Relaxed structures: Fm-3m BaS(100) on I41/amd GdVO4(110)

5 cells of BaS(100) on 3 of GdVO4(110), with [001] along [001]; the film is strained by −1.1% and −4.9% in the plane and +1.3% along its normal. The learned potential PET-MAD placed the film on the substrate, for up to three pairs of terminations. DFT then relaxed up to 6 Å on each side of the interface, with the rest of the substrate held and the rest of the film rigid, and the same atoms of each slab alone.

The interface (30 Ba, 24 Gd, 96 O, 30 S and 24 V atoms), relaxed in r2SCAN+rVV10:
204
Lattice="3.3437 5.3591 0 -14.5559 5.3591 0 0 0 51.2" pbc="T T F"
O -1.327 1.228 6.522
O -7.253 4.131 6.515
O -1.287 4.131 6.515
O -9.916 6.587 6.522
O -3.95 6.587 6.522
O -9.876 9.49 6.515
V -7.278 2.681 7.386
V -1.312 2.681 7.386
V -9.901 8.04 7.386
Gd -11.575 5.36 7.614
Gd -5.609 5.36 7.614
Gd 0.358 5.36 7.614
O -2.749 2.307 8.333
O -5.848 3.055 8.343
O 0.118 3.055 8.343
O -11.338 7.666 8.333
O -5.372 7.666 8.333
O -8.471 8.414 8.343
O -9.975 4.939 9.088
O -4.009 4.939 9.088
O 1.958 4.939 9.088
O -13.175 5.785 9.082
O -7.209 5.785 9.082
O -1.242 5.785 9.082
Gd -4.295 2.68 9.946
Gd 1.672 2.68 9.946
Gd -6.917 8.039 9.946
V 0 0.001 9.998
V -8.59 5.36 9.998
V -2.623 5.36 9.998
O -0.196 1.412 10.92
O -8.389 3.944 10.913
O -2.422 3.944 10.913
O -8.786 6.771 10.92
O -2.819 6.771 10.92
O -11.012 9.303 10.913
O -3.176 1.422 11.544
O -5.412 3.936 11.547
O 0.555 3.936 11.547
O -11.765 6.781 11.544
O -5.798 6.781 11.544
O -8.035 9.295 11.547
Gd -7.278 2.68 12.472
Gd -1.311 2.68 12.472
V -11.573 5.359 12.472
V -5.606 5.359 12.472
V 0.36 5.359 12.472
Gd -9.901 8.039 12.472
O -12.94 4.925 13.403
O -6.974 4.925 13.403
O -1.007 4.925 13.403
O -10.205 5.793 13.403
O -4.239 5.793 13.403
O 1.728 5.793 13.403
O -5.662 2.246 14.073
O 0.304 2.246 14.073
O -2.927 3.113 14.073
O -8.285 7.605 14.073
O -11.517 8.473 14.073
O -5.55 8.473 14.073
Gd 0 0 15.003
V -4.295 2.68 15.003
V 1.672 2.68 15.003
Gd -8.589 5.359 15.003
Gd -2.623 5.359 15.003
V -6.918 8.039 15.003
O -10.473 4.098 15.934
O -4.506 4.098 15.934
O 1.46 4.099 15.934
O -12.673 6.62 15.934
O -6.706 6.62 15.934
O -0.74 6.62 15.934
O -1.1 1.261 16.604
O -7.489 4.099 16.604
O -1.523 4.099 16.604
O -9.689 6.62 16.604
O -3.723 6.62 16.604
O -10.112 9.458 16.604
V -7.278 2.68 17.534
V -1.311 2.68 17.534
Gd -11.573 5.359 17.534
Gd -5.606 5.359 17.534
Gd 0.36 5.359 17.534
V -9.901 8.039 17.534
O -2.679 2.246 18.465
O -5.91 3.113 18.465
O 0.056 3.113 18.465
O -11.268 7.605 18.465
O -5.302 7.605 18.465
O -8.533 8.473 18.465
O -9.957 4.925 19.135
O -3.99 4.925 19.135
O 1.976 4.925 19.135
O -13.188 5.793 19.135
O -7.222 5.793 19.135
O -1.255 5.793 19.135
V 0 0 20.065
Gd -4.295 2.68 20.065
Gd 1.672 2.68 20.065
V -8.589 5.359 20.065
V -2.623 5.359 20.065
Gd -6.918 8.039 20.065
O -0.198 1.411 21.014
O -8.381 3.945 20.99
O -2.425 3.949 21.015
O -8.798 6.774 20.99
O -2.834 6.78 20.977
O -11 9.299 20.979
O -5.432 3.956 21.643
O -11.745 6.767 21.646
O -3.197 1.407 21.72
O 0.577 3.954 21.717
O -5.85 6.786 21.676
O -7.983 9.296 21.674
Gd -7.276 2.686 22.585
V -11.535 5.361 22.581
V -5.636 5.362 22.581
Gd -9.896 8.037 22.587
Gd -1.309 2.679 22.653
V 0.364 5.36 22.657
O -12.925 4.927 23.48
O -4.241 5.797 23.473
O -6.957 4.942 23.556
O -1.035 4.925 23.562
O -10.212 5.783 23.553
O 1.764 5.791 23.56
O -5.677 2.182 24.162
O -8.364 7.542 24.178
O -11.485 8.544 24.17
O -5.457 8.537 24.18
O 0.256 2.366 24.345
O -2.872 2.993 24.356
Gd -2.787 5.29 25.038
Gd -14.375 5.432 25.05
V -6.91 8.039 25.003
V -4.343 2.517 25.195
V 1.72 2.862 25.187
Gd -8.589 5.365 25.169
O -10.459 4.041 25.959
O -4.574 3.983 26.003
O -6.71 6.684 25.968
O -12.61 6.769 26.02
O 1.815 4.303 26.104
O -1.104 6.435 26.118
S -8.609 5.408 28.072
S -9.708 9.567 28.343
Ba -5.829 3.967 28.416
S -4.144 6.638 28.372
Ba -11.36 6.887 28.427
Ba -6.93 8.088 28.384
Ba -1.056 0.445 28.727
Ba -1.568 5.062 28.732
S -3.267 2.46 28.845
S 0.643 3.044 28.861
S -6.003 3.911 31.709
Ba -8.595 5.427 31.711
Ba -4.299 6.568 31.683
S -11.182 6.954 31.713
S -6.926 8.109 31.655
Ba -9.545 9.656 31.682
S -0.915 0.509 31.849
Ba -3.4 2.313 31.865
Ba 0.772 3.198 31.871
S -1.713 5.002 31.856
Ba -0.868 0.613 35.005
S -3.445 2.221 35.005
S 0.804 3.292 35.005
Ba -6.022 3.828 35.005
Ba -1.773 4.9 35.005
S -8.599 5.436 35.005
S -4.35 6.508 35.005
Ba -11.175 7.044 35.005
Ba -6.927 8.116 35.005
S -9.504 9.723 35.005
S -0.868 0.613 38.241
Ba -3.445 2.221 38.241
Ba 0.804 3.292 38.241
S -6.022 3.828 38.241
S -1.773 4.9 38.241
Ba -8.599 5.436 38.241
Ba -4.35 6.508 38.241
S -11.175 7.044 38.241
S -6.927 8.116 38.241
Ba -9.504 9.723 38.241
Ba -0.865 0.616 41.481
S -3.442 2.222 41.492
S 0.806 3.294 41.492
Ba -6.018 3.832 41.481
Ba -1.77 4.904 41.481
S -8.596 5.438 41.492
S -4.347 6.509 41.492
Ba -11.172 7.047 41.481
Ba -6.923 8.119 41.481
S -9.501 9.725 41.492
S -0.866 0.608 44.648
S -6.02 3.824 44.648
S -1.771 4.896 44.648
S -11.174 7.039 44.648
S -6.925 8.111 44.648
Ba -3.443 2.216 44.673
Ba 0.805 3.288 44.673
Ba -8.597 5.431 44.673
Ba -4.348 6.503 44.673
Ba -9.502 9.719 44.673

The strained slab of Fm-3m BaS(100) alone (30 Ba and 30 S atoms), relaxed in r2SCAN+rVV10:
60
Lattice="3.3437 5.3591 0 -14.5559 5.3591 0 0 0 30.24" pbc="T T F"
Ba -0.842 0.615 7.076
S -3.419 2.223 7.094
S 0.83 3.295 7.095
Ba -5.997 3.828 7.069
Ba -1.749 4.899 7.074
S -8.571 5.437 7.098
S -4.324 6.51 7.091
Ba -11.148 7.046 7.071
Ba -6.902 8.117 7.077
S -9.477 9.727 7.091
S -0.845 0.622 10.255
Ba -3.423 2.228 10.261
Ba 0.828 3.3 10.262
S -5.999 3.835 10.25
S -1.75 4.907 10.253
Ba -8.576 5.442 10.261
Ba -4.328 6.515 10.258
S -11.152 7.053 10.253
S -6.904 8.123 10.255
Ba -9.48 9.732 10.26
Ba -0.846 0.62 13.504
S -3.423 2.228 13.504
S 0.825 3.3 13.504
Ba -6 3.836 13.504
Ba -1.751 4.907 13.504
S -8.577 5.443 13.504
S -4.328 6.515 13.504
Ba -11.154 7.051 13.504
Ba -6.905 8.123 13.504
S -9.482 9.731 13.504
S -0.846 0.62 16.74
Ba -3.423 2.228 16.74
Ba 0.825 3.3 16.74
S -6 3.836 16.74
S -1.751 4.907 16.74
Ba -8.577 5.443 16.74
Ba -4.328 6.515 16.74
S -11.154 7.051 16.74
S -6.905 8.123 16.74
Ba -9.482 9.731 16.74
Ba -0.843 0.623 19.979
S -3.42 2.229 19.99
S 0.828 3.301 19.99
Ba -5.996 3.839 19.979
Ba -1.748 4.911 19.979
S -8.574 5.445 19.99
S -4.325 6.517 19.99
Ba -11.15 7.054 19.979
Ba -6.901 8.126 19.979
S -9.479 9.732 19.99
S -0.845 0.615 23.146
S -5.998 3.831 23.146
S -1.75 4.903 23.146
S -11.152 7.046 23.146
S -6.903 8.118 23.146
Ba -3.421 2.223 23.171
Ba 0.827 3.295 23.171
Ba -8.575 5.438 23.171
Ba -4.327 6.51 23.171
Ba -9.48 9.726 23.171
